Relaxed surfaces of SiS2Sc3 (C2/m)

Miller indices refer to the conventional cell with roughly a = 6.5 Å, b = 11.2 Å, c = 6.5 Å, beta = 109.5°. A slab's termination, or an adsorbate's site, needn't be the most stable one. Unless it was free, the lattice is the bulk crystal's, which may come from another functional.

A (131) slab (16 S, 24 Sc and 8 Si atoms), relaxed in r2SCAN+rVV10:
48
Lattice="8.385 0 0 3.3818 10.0349 0 0 0 22.8837" pbc="T T F"
Si 8.006 2.953 7.259
Si 6.36 6.269 7.256
S 4.658 1.254 7.404
S 3.003 4.637 7.435
S 9.771 7.984 7.413
S 4.654 9.621 7.426
Sc 7.199 0.497 7.645
Sc 2.118 2.109 7.605
Sc 5.504 3.772 7.627
Sc 8.871 5.455 7.61
Sc 3.91 7.107 7.627
Sc 7.188 8.769 7.603
Sc 4.64 1.258 10.128
Sc 8.038 2.939 10.058
Sc 2.983 4.596 10.112
S 8.863 5.452 10.13
Sc 6.363 6.297 10.059
S 3.827 7.12 10.127
Sc 9.694 7.969 10.107
Sc 4.701 9.645 10.128
S 7.171 0.439 10.167
Si 2.148 2.106 10.153
S 5.52 3.775 10.167
Si 7.195 8.79 10.152
S 7.984 2.934 12.717
Si 2.971 4.603 12.731
S 6.333 6.271 12.717
Si 9.691 7.954 12.732
Sc 7.141 0.413 12.825
S 4.641 1.258 12.754
Sc 2.136 2.113 12.772
Sc 5.466 3.771 12.826
Sc 8.864 5.452 12.756
Sc 3.8 7.099 12.756
Sc 7.192 8.775 12.777
S 4.674 9.624 12.757
Sc 6.305 6.212 15.239
Sc 4.633 1.255 15.274
Sc 8 2.938 15.257
Sc 3.001 4.6 15.279
Sc 9.698 7.975 15.281
Sc 4.591 9.637 15.257
S 2.116 2.072 15.449
S 8.846 5.455 15.48
S 3.847 7.124 15.457
S 7.115 8.76 15.471
Si 7.144 0.441 15.628
Si 5.498 3.757 15.624

A (10-1) slab (16 S, 24 Sc and 8 Si atoms), relaxed in r2SCAN+rVV10:
48
Lattice="7.5127 0 0 0 11.2055 0 0 0 22.8766" pbc="T T F"
Si 7.499 1.863 7.254
Si 7.499 9.342 7.254
S 3.763 1.872 7.433
S 3.786 5.603 7.375
S 7.468 5.603 7.421
S 3.763 9.333 7.433
Sc 1.863 0 7.607
Sc 5.631 0 7.601
Sc 1.85 3.722 7.598
Sc 5.672 3.693 7.642
Sc 1.85 7.484 7.598
Sc 5.672 7.513 7.642
S 1.859 0 10.129
S 5.623 0 10.124
Sc 0.004 1.882 10.058
Sc 3.729 1.876 10.109
Si 1.869 3.733 10.146
Sc 0.014 5.603 10.122
Sc 3.724 5.603 10.121
Si 1.869 7.472 10.146
Sc 0.004 9.323 10.058
Sc 3.729 9.329 10.109
S 5.625 3.746 10.162
S 5.625 7.46 10.162
Si 3.723 1.87 12.73
S 7.479 1.857 12.714
S 3.732 5.603 12.748
Si 3.723 9.336 12.73
S 7.479 9.349 12.714
Sc 1.867 0 12.756
Sc 5.578 0 12.754
Sc 1.862 3.727 12.768
Sc 5.588 3.721 12.819
S 7.482 5.603 12.753
Sc 1.862 7.479 12.768
Sc 5.588 7.485 12.819
Sc 7.432 1.91 15.235
Sc 7.432 9.295 15.235
Sc 3.742 1.881 15.278
Sc 3.729 5.603 15.27
Sc 7.473 5.603 15.275
Sc 3.742 9.325 15.278
S 1.828 3.73 15.443
S 1.828 7.475 15.443
S 1.806 0 15.501
S 5.636 0 15.455
Si 5.605 3.74 15.623
Si 5.605 7.466 15.623
